Relaxed crystal structures

KPd2O3 (R-3m), relaxed in r2SCAN:
{"group": "R-3m", "cell": {"a": 6.127, "c": 18.382}, "sites": [["K", "6c", 0, 0, 0.1706], ["Pd", "3a", 0, 0, 0], ["Pd", "9e", 0.5, 0, 0], ["O", "18h", 0.1668, 0.8332, 0.7213]]}
